Relaxed surfaces of AcHf2N3 (P-3m1)

Miller indices refer to the conventional cell with roughly a = 3.4 Å, c = 8.7 Å. A slab's termination, or an adsorbate's site, needn't be the most stable one. Unless it was free, the lattice is the bulk crystal's, which may come from another functional.

A (01-12) slab with Ac2 beyond the crystal's formula (12 Ac, 20 Hf and 30 N atoms), relaxed in r2SCAN:
62
Lattice="3.3231 0 0 0 21.014 0 0 0 28.4052" pbc="T T F"
Ac 0 0.51 7.131
Ac 0 9.988 7.621
N 1.662 2.311 7.717
Hf 0 3.665 8.23
N 1.662 5.253 8.311
N 1.662 8.194 8.357
Hf 0 6.741 8.472
Ac 1.662 12.253 10.242
N 0 3.618 10.297
Ac 1.662 1.34 10.405
N 0 14.479 10.4
Hf 1.662 8.558 10.539
Hf 1.662 5.058 10.586
N 0 6.767 10.556
N 0 9.922 10.61
Hf 1.662 15.805 10.734
N 0 17.449 10.885
Hf 1.662 18.967 11.027
N 0 20.357 11.102
N 1.662 5.297 12.741
Hf 0 6.73 12.816
N 1.662 8.418 12.828
N 1.662 15.826 12.816
Hf 0 10.11 12.85
Ac 0 13.655 12.931
Ac 0 3.075 12.981
N 1.662 11.482 13.03
Hf 0 17.242 13.151
N 1.662 18.892 13.193
Hf 0 20.583 13.25
N 1.662 0.946 13.377
N 0 6.936 15.029
Hf 1.662 8.314 15.155
N 0 10.004 15.212
Hf 1.662 11.655 15.254
Ac 1.662 4.808 15.425
N 0 17.414 15.375
Ac 1.662 15.242 15.474
Hf 1.662 1.152 15.589
N 0 13.071 15.589
Hf 1.662 18.787 15.555
N 0 20.478 15.577
N 0 2.585 15.664
N 1.662 8.54 17.303
Hf 0 9.93 17.378
N 1.662 11.447 17.52
Hf 0 13.091 17.671
N 1.662 1.115 17.849
Hf 0 2.825 17.82
N 1.662 18.975 17.795
Hf 0 20.338 17.866
Ac 0 6.542 18.001
N 1.662 14.417 18.005
N 1.662 4.265 18.108
Ac 0 16.644 18.164
Hf 1.662 1.141 19.934
N 0 20.703 20.048
N 0 2.63 20.094
Hf 1.662 4.217 20.175
N 0 5.571 20.688
Ac 1.662 18.908 20.785
Ac 1.662 7.372 21.274

A (01-12) slab (5 Ac, 10 Hf and 15 N atoms), relaxed in r2SCAN:
30
Lattice="3.3231 0 0 0 10.507 0 0 0 25.9976" pbc="T T F"
N 1.662 2.312 7.945
Ac 0 10.485 7.931
Hf 0 3.614 8.252
N 1.662 5.338 8.346
N 1.662 8.291 8.444
Hf 0 6.888 8.5
N 0 3.721 10.338
Ac 1.662 1.521 10.543
Hf 1.662 5.148 10.6
N 0 6.828 10.601
Hf 1.662 8.557 10.648
N 0 9.907 10.82
N 1.662 5.354 12.754
Hf 0 6.768 12.944
Ac 0 3.153 12.999
N 1.662 8.406 12.999
Hf 0 10.045 13.054
N 1.662 0.952 13.244
N 0 6.906 15.177
Hf 1.662 8.256 15.349
Hf 1.662 1.158 15.397
N 0 9.985 15.397
Ac 1.662 4.785 15.455
N 0 2.585 15.66
Hf 0 9.925 17.498
N 1.662 8.522 17.553
N 1.662 0.967 17.652
Hf 0 2.692 17.746
N 1.662 3.994 18.053
Ac 0 6.328 18.066

A (01-12) slab with AcHf2N beyond the crystal's formula (10 Ac, 20 Hf and 28 N atoms), relaxed in r2SCAN:
58
Lattice="3.3231 0 0 0 21.014 0 0 0 25.9976" pbc="T T F"
Ac 0 10.182 7.789
N 1.662 2.213 7.943
Ac 0 20.958 7.958
Hf 0 3.526 8.244
N 1.662 5.237 8.311
Hf 0 6.758 8.447
N 1.662 8.185 8.355
Hf 0 14.405 8.353
N 1.662 15.855 8.395
N 1.662 18.855 8.547
Hf 0 17.446 8.623
N 0 3.666 10.33
Ac 1.662 12.032 10.407
N 0 14.277 10.397
N 0 6.778 10.543
Ac 1.662 1.494 10.578
Hf 1.662 5.089 10.57
Hf 1.662 8.517 10.557
N 0 9.887 10.665
Hf 1.662 15.714 10.691
N 0 17.37 10.754
Hf 1.662 19.045 10.765
N 0 20.406 10.923
N 1.662 5.341 12.714
Hf 0 6.754 12.863
N 1.662 8.392 12.875
Hf 0 10.059 12.948
N 1.662 15.849 12.906
Ac 0 3.153 12.999
Ac 0 13.66 12.999
Hf 0 17.26 13.05
N 1.662 11.471 13.092
N 1.662 18.928 13.122
Hf 0 20.566 13.135
N 1.662 0.965 13.283
N 0 6.914 15.075
Hf 1.662 8.275 15.233
N 0 9.95 15.244
Hf 1.662 11.606 15.307
N 0 17.433 15.333
Hf 1.662 1.217 15.428
Ac 1.662 4.812 15.42
Hf 1.662 18.803 15.441
N 0 20.542 15.455
N 0 13.043 15.601
Ac 1.662 15.288 15.59
N 0 2.64 15.667
Hf 0 9.874 17.374
N 1.662 8.465 17.451
N 1.662 11.465 17.603
Hf 0 12.915 17.644
N 1.662 19.135 17.642
Hf 0 20.562 17.551
N 1.662 1.069 17.686
Hf 0 2.78 17.753
Ac 0 6.362 18.04
N 1.662 4.093 18.055
Ac 0 17.138 18.208
